Relaxed crystal structures

Hf2Mn3Co (P4332), relaxed in r2SCAN:
{"group": "P4_332", "cell": {"a": 7.186}, "sites": [["Hf", "8c", -0.0026, -0.0026, -0.0026], ["Co", "4b", 0.625, 0.625, 0.625], ["Mn", "12d", 0.125, 0.3623, 0.8877]]}

ScTaMn3Co (P213), relaxed in r2SCAN:
{"group": "P2_13", "cell": {"a": 7.107}, "sites": [["Sc", "4a", -0.0006, -0.0006, -0.0006], ["Ta", "4a", 0.2566, 0.2566, 0.2566], ["Co", "4a", 0.6263, 0.6263, 0.6263], ["Mn", "12b", 0.1279, 0.3629, 0.892]]}

Sc3TiCo4 (Im-3m), relaxed in r2SCAN:
{"group": "Im-3m", "cell": {"a": 6.202}, "sites": [["Ti", "2a", 0, 0, 0], ["Sc", "6b", 0, 0.5, 0.5], ["Co", "8c", 0.25, 0.25, 0.25]]}

ScTiFeCo (F-43m), relaxed in r2SCAN:
{"group": "F-43m", "cell": {"a": 6.08}, "sites": [["Sc", "4a", 0, 0, 0], ["Ti", "4b", 0.5, 0.5, 0.5], ["Fe", "4c", 0.25, 0.25, 0.25], ["Co", "4d", 0.75, 0.75, 0.75]]}
